Relaxed crystal structures

Y3Se2 (R-3m), relaxed in r2SCAN+rVV10:
{"group": "R-3m", "cell": {"a": 3.922, "c": 29.542}, "sites": [["Y", "3a", 0, 0, 0], ["Y", "6c", 0, 0, 0.214], ["Se", "6c", 0, 0, 0.3918]]}

Y3Cu2 (Cmmm), relaxed in r2SCAN+rVV10:
{"group": "Cmmm", "cell": {"a": 4.462, "b": 14.057, "c": 3.805}, "sites": [["Y", "2a", 0, 0, 0], ["Y", "4j", 0, 0.3525, 0.5], ["Cu", "4i", 0, 0.2036, 0]]}

Y3Cu2 (P4/mbm), relaxed in r2SCAN+rVV10:
{"group": "P4/mbm", "cell": {"a": 7.81, "c": 3.804}, "sites": [["Y", "2a", 0, 0, 0], ["Y", "4h", 0.1627, 0.6627, 0.5], ["Cu", "4g", 0.3786, 0.8786, 0]]}

Y3Ag2 (P4/mbm), no spin, relaxed in r2SCAN+rVV10:
{"group": "P4/mbm", "cell": {"a": 7.389, "c": 4.781}, "sites": [["Y", "2a", 0, 0, 0], ["Y", "4h", 0.1684, 0.6684, 0.5], ["Ag", "4g", 0.3703, 0.8703, 0]]}

Y3Ag2 (P4/mbm), no spin, relaxed in r2SCAN+rVV10:
{"group": "P4/mbm", "cell": {"a": 8.28, "c": 3.756}, "sites": [["Y", "2a", 0, 0, 0], ["Y", "4h", 0.1666, 0.6666, 0.5], ["Ag", "4g", 0.3732, 0.8732, 0]]}

Y3Si2 (P4/mbm), relaxed in r2SCAN+rVV10:
{"group": "P4/mbm", "cell": {"a": 7.485, "c": 4.223}, "sites": [["Y", "2a", 0, 0, 0], ["Y", "4h", 0.1752, 0.6752, 0.5], ["Si", "4g", 0.3834, 0.8834, 0]]}

Y3Pd2 (P4/mbm), relaxed in r2SCAN+rVV10:
{"group": "P4/mbm", "cell": {"a": 7.715, "c": 3.996}, "sites": [["Y", "2a", 0, 0, 0], ["Y", "4h", 0.1633, 0.6633, 0.5], ["Pd", "4g", 0.3671, 0.8671, 0]]}

Y3Cu2 (P4/mbm), relaxed in r2SCAN+rVV10:
{"group": "P4/mbm", "cell": {"a": 7.078, "c": 4.644}, "sites": [["Y", "2a", 0, 0, 0], ["Y", "4h", 0.1687, 0.6687, 0.5], ["Cu", "4g", 0.38, 0.88, 0]]}
